Relaxed structures: P-62m Pd2Si(10-10) on P63/mmc Tm(10-11)

2 cells of Pd2Si(10-10) on 2 of Tm(10-11), with [0001] along [1-210]; the film is strained by +1.6% and −2.7% in the plane and +0.9% along its normal. The learned potential PET-MAD placed the film on the substrate, for up to three pairs of terminations. DFT then relaxed up to 6 Å on each side of the interface, with the rest of the substrate held and the rest of the film rigid, and the same atoms of each slab alone.

The slab of P63/mmc Tm(10-11) alone (20 Tm atoms), relaxed in r2SCAN+rVV10:
20
Lattice="3.5479 0 0 0 12.5851 0 0 0 25.6" pbc="T T F"
Tm 0.005 1.013 7.073
Tm 1.779 7.306 7.073
Tm 3.547 4.383 7.509
Tm 1.773 10.675 7.509
Tm 1.776 2.489 9.73
Tm 0.002 8.781 9.73
Tm 1.772 5.866 10.197
Tm 3.546 12.159 10.197
Tm 0 3.99 12.572
Tm 1.774 10.283 12.572
Tm 1.774 1.094 13.018
Tm 0 7.386 13.018
Tm 1.774 5.484 15.256
Tm 0 11.776 15.256
Tm 0 2.56 15.714
Tm 1.774 8.853 15.714
Tm 1.773 0.661 17.842
Tm 0 6.954 17.842
Tm 1.774 4.101 18.237
Tm 3.547 10.393 18.237

The strained slab of P-62m Pd2Si(10-10) alone (36 Pd and 18 Si atoms), relaxed in r2SCAN+rVV10:
54
Lattice="3.5479 0 0 0 12.5851 0 0 0 28.8" pbc="T T F"
Pd 2.697 1.075 6.756
Pd 2.697 7.368 6.756
Si 0.923 2.65 6.989
Si 0.923 8.942 6.989
Pd 0.923 4.997 7.218
Pd 0.923 11.29 7.218
Pd 2.697 3.286 8.666
Si 2.697 5.74 8.692
Pd 2.697 9.578 8.666
Si 2.697 12.033 8.692
Pd 0.923 1.094 8.881
Pd 0.923 7.387 8.881
Pd 0.923 4.856 10.22
Pd 0.923 11.149 10.22
Si 0.924 2.558 10.702
Si 0.926 8.851 10.702
Pd 2.697 0.611 11.02
Pd 2.697 6.902 11.02
Pd 2.697 3.828 12.182
Pd 2.697 10.121 12.182
Si 0.922 5.679 12.508
Si 0.922 11.971 12.508
Pd 0.925 1.726 12.908
Pd 0.925 8.018 12.908
Pd 2.697 0.057 14.398
Si 2.698 2.542 14.399
Pd 0.923 4.199 14.399
Pd 2.697 6.35 14.398
Si 2.698 8.835 14.399
Pd 0.923 10.491 14.399
Pd 0.923 1.722 15.889
Pd 0.923 8.015 15.889
Si 0.921 5.678 16.29
Si 0.921 11.971 16.29
Pd 2.697 3.825 16.617
Pd 2.697 10.118 16.617
Pd 2.697 0.629 17.765
Pd 2.697 6.922 17.765
Si 0.929 2.566 18.107
Si 0.929 8.858 18.107
Pd 0.922 4.87 18.558
Pd 0.922 11.162 18.558
Pd 0.92 1.076 19.914
Pd 0.92 7.369 19.914
Pd 2.694 3.285 20.118
Si 2.695 5.725 20.087
Pd 2.694 9.578 20.118
Si 2.695 12.018 20.087
Pd 0.92 4.991 21.571
Pd 0.92 11.283 21.571
Si 0.92 2.621 21.812
Si 0.92 8.914 21.812
Pd 2.692 1.047 22.046
Pd 2.692 7.34 22.046

The interface (36 Pd, 18 Si and 20 Tm atoms), relaxed in r2SCAN+rVV10:
74
Lattice="3.5479 0 0 0 12.5851 0 0 0 43.2" pbc="T T F"
Tm 0.005 1.013 7.123
Tm 1.779 7.306 7.123
Tm 3.547 4.383 7.559
Tm 1.773 10.675 7.559
Tm 1.776 2.489 9.78
Tm 0.002 8.781 9.78
Tm 1.772 5.866 10.246
Tm 3.546 12.159 10.246
Tm 0 3.99 12.621
Tm 1.774 10.283 12.621
Tm 1.774 1.094 13.068
Tm 0 7.386 13.068
Tm 1.846 5.513 15.347
Tm 3.476 11.808 15.346
Tm 0.001 2.627 15.637
Tm 1.772 8.924 15.639
Tm 1.153 0.781 18.186
Tm 0.643 7.072 18.191
Tm 2.645 3.937 18.647
Tm 2.703 10.23 18.646
Pd 2.718 0.974 20.396
Pd 2.629 7.266 20.399
Si 0.911 2.627 20.515
Si 0.888 8.92 20.517
Pd 0.884 5.166 20.724
Pd 0.915 11.459 20.722
Pd 2.679 3.398 22.005
Pd 2.668 9.691 22.005
Si 2.659 5.762 22.395
Si 2.688 12.056 22.394
Pd 0.918 1.265 22.71
Pd 0.881 7.558 22.712
Pd 0.902 4.366 23.962
Pd 0.897 10.658 23.963
Si 2.675 2.542 24.276
Si 2.671 8.835 24.276
Pd 2.677 0.21 24.667
Pd 2.67 6.502 24.667
Pd 0.899 1.873 26.153
Pd 2.673 4.024 26.155
Si 0.9 5.68 26.155
Pd 0.899 8.165 26.153
Pd 2.673 10.316 26.155
Si 0.9 11.973 26.155
Pd 2.673 0.208 27.644
Pd 2.673 6.5 27.644
Si 2.671 2.544 28.045
Si 2.671 8.836 28.045
Pd 0.899 4.397 28.372
Pd 0.899 10.69 28.372
Pd 0.9 1.248 29.586
Pd 0.9 7.541 29.586
Si 2.672 5.69 29.912
Si 2.672 11.982 29.912
Pd 2.675 3.35 30.312
Pd 2.675 9.643 30.312
Pd 0.899 5.036 31.736
Pd 0.899 11.328 31.736
Pd 2.673 0.87 31.822
Si 0.9 2.526 31.77
Pd 2.673 7.163 31.822
Si 0.9 8.818 31.77
Pd 2.673 3.396 33.207
Pd 2.673 9.689 33.207
Si 2.674 5.704 33.722
Si 2.674 11.997 33.722
Pd 0.898 1.322 34.026
Pd 0.898 7.614 34.026
Pd 0.901 4.212 35.205
Pd 0.901 10.504 35.205
Si 2.675 2.497 35.457
Si 2.675 8.789 35.457
Pd 2.67 0.146 35.891
Pd 2.67 6.438 35.891

The strained slab of P-62m Pd2Si(10-10) alone (36 Pd and 18 Si atoms), relaxed in r2SCAN+rVV10:
54
Lattice="3.5479 0 0 0 12.5851 0 0 0 28.8" pbc="T T F"
Pd 2.672 1.131 6.663
Pd 2.672 7.424 6.662
Si 0.898 2.744 6.781
Si 0.898 9.036 6.781
Pd 0.898 5.206 7.095
Pd 0.898 11.498 7.096
Pd 2.672 3.457 8.225
Pd 2.672 9.749 8.225
Si 2.672 5.866 8.569
Si 2.672 12.159 8.569
Pd 0.898 1.403 8.948
Pd 0.898 7.695 8.947
Pd 0.898 4.433 10.179
Pd 0.898 10.726 10.179
Si 2.672 2.615 10.493
Si 2.672 8.907 10.493
Pd 2.672 0.271 10.859
Pd 2.672 6.564 10.859
Pd 0.898 1.943 12.36
Pd 2.671 4.093 12.361
Si 0.899 5.75 12.361
Pd 0.898 8.235 12.36
Pd 2.671 10.386 12.361
Si 0.899 12.043 12.361
Pd 2.672 0.278 13.851
Pd 2.672 6.57 13.851
Si 2.67 2.614 14.252
Si 2.67 8.906 14.252
Pd 0.898 4.467 14.579
Pd 0.898 10.759 14.579
Pd 0.898 1.318 15.792
Pd 0.898 7.61 15.792
Si 2.67 5.76 16.119
Si 2.67 12.052 16.119
Pd 2.673 3.42 16.518
Pd 2.673 9.713 16.518
Pd 0.898 5.105 17.943
Pd 0.898 11.398 17.943
Pd 2.671 0.94 18.028
Si 0.898 2.596 17.977
Pd 2.671 7.233 18.028
Si 0.898 8.888 17.977
Pd 2.671 3.466 19.414
Pd 2.671 9.759 19.414
Si 2.673 5.774 19.929
Si 2.673 12.066 19.929
Pd 0.896 1.391 20.233
Pd 0.896 7.684 20.233
Pd 0.9 4.281 21.412
Pd 0.9 10.574 21.412
Si 2.673 2.566 21.663
Si 2.673 8.859 21.663
Pd 2.668 0.215 22.098
Pd 2.668 6.508 22.098

The interface (36 Pd, 18 Si and 20 Tm atoms), relaxed in r2SCAN+rVV10:
74
Lattice="3.5479 0 0 0 12.5851 0 0 0 43.2" pbc="T T F"
Tm 0.005 1.013 7.24
Tm 1.779 7.306 7.24
Tm 3.547 4.383 7.676
Tm 1.773 10.675 7.676
Tm 1.776 2.489 9.897
Tm 0.002 8.781 9.897
Tm 1.772 5.866 10.364
Tm 3.546 12.159 10.364
Tm 0 3.99 12.738
Tm 1.774 10.283 12.738
Tm 1.774 1.094 13.185
Tm 0 7.386 13.185
Tm 1.79 5.491 15.492
Tm 3.533 11.792 15.487
Tm 0.042 2.556 15.789
Tm 1.739 8.86 15.799
Tm 1.418 0.746 18.393
Tm 0.392 7.039 18.392
Tm 2.597 4.027 18.626
Tm 2.812 10.324 18.624
Pd 0.846 2.576 20.331
Pd 1.019 8.863 20.32
Si 0.854 5.025 20.678
Si 1.007 11.314 20.678
Pd 2.777 0.365 20.853
Pd 2.63 6.656 20.863
Pd 2.646 3.636 22.244
Pd 2.764 9.928 22.238
Si 0.894 1.814 22.588
Si 0.969 8.109 22.582
Pd 0.893 5.787 22.976
Pd 0.966 12.078 22.974
Si 2.685 4.966 24.448
Si 2.723 11.257 24.447
Pd 2.707 1.156 24.48
Pd 0.911 3.316 24.457
Pd 2.7 7.45 24.483
Pd 0.949 9.608 24.455
Pd 0.93 5.788 25.935
Pd 0.93 12.08 25.935
Si 0.928 1.831 26.336
Si 0.928 8.124 26.336
Pd 2.704 3.685 26.663
Pd 2.704 9.977 26.663
Pd 2.704 0.536 27.876
Pd 2.704 6.828 27.876
Si 0.928 4.977 28.203
Si 0.928 11.27 28.203
Pd 0.931 2.638 28.603
Pd 0.931 8.931 28.603
Pd 0.929 0.165 30.094
Si 2.705 1.821 30.094
Pd 2.704 4.307 30.093
Pd 0.929 6.457 30.094
Si 2.705 8.114 30.094
Pd 2.704 10.599 30.093
Pd 0.929 2.639 31.597
Pd 0.929 8.932 31.597
Si 0.93 4.989 31.965
Si 0.93 11.281 31.965
Pd 2.703 0.506 32.26
Pd 2.703 6.799 32.26
Pd 2.703 3.786 33.476
Pd 2.703 10.079 33.476
Si 0.93 1.952 33.885
Si 0.93 8.245 33.885
Pd 0.93 5.863 34.221
Pd 0.93 12.155 34.221
Pd 2.703 1.317 35.382
Pd 2.703 7.61 35.382
Si 2.704 5.117 35.662
Si 2.704 11.409 35.662
Pd 0.929 3.523 35.753
Pd 0.929 9.815 35.753

The strained slab of P-62m Pd2Si(10-10) alone (36 Pd and 18 Si atoms), relaxed in r2SCAN+rVV10:
54
Lattice="3.5479 0 0 0 12.5851 0 0 0 28.8" pbc="T T F"
Pd 0.934 2.501 6.724
Pd 0.934 8.793 6.723
Si 0.932 4.852 7.1
Si 0.934 11.143 7.1
Pd 2.705 0.214 7.275
Pd 2.703 6.508 7.275
Pd 2.709 3.682 8.581
Pd 2.709 9.974 8.581
Si 0.95 1.811 8.901
Si 0.957 8.103 8.901
Pd 0.933 5.794 9.341
Pd 0.934 12.086 9.341
Pd 2.707 1.155 10.8
Pd 0.934 3.3 10.791
Si 2.708 4.959 10.798
Pd 2.707 7.448 10.801
Pd 0.934 9.593 10.79
Si 2.708 11.251 10.798
Pd 0.934 5.78 12.274
Pd 0.934 12.073 12.274
Si 0.932 1.824 12.675
Si 0.932 8.117 12.675
Pd 2.708 3.677 13.002
Pd 2.708 9.97 13.002
Pd 2.708 0.528 14.215
Pd 2.708 6.821 14.215
Si 0.933 4.97 14.542
Si 0.933 11.263 14.542
Pd 0.936 2.631 14.941
Pd 0.936 8.923 14.941
Pd 0.934 0.158 16.433
Si 2.709 1.814 16.432
Pd 2.708 4.299 16.431
Pd 0.934 6.45 16.433
Si 2.709 8.107 16.432
Pd 2.708 10.592 16.431
Pd 0.934 2.632 17.935
Pd 0.934 8.924 17.935
Si 0.935 4.981 18.303
Si 0.935 11.274 18.303
Pd 2.708 0.499 18.598
Pd 2.708 6.791 18.598
Pd 2.707 3.779 19.815
Pd 2.707 10.072 19.815
Si 0.935 1.945 20.223
Si 0.935 8.238 20.223
Pd 0.934 5.856 20.559
Pd 0.934 12.148 20.559
Pd 2.707 1.31 21.72
Pd 2.707 7.603 21.72
Si 2.709 5.109 22
Si 2.709 11.402 22
Pd 0.933 3.515 22.092
Pd 0.933 9.808 22.092
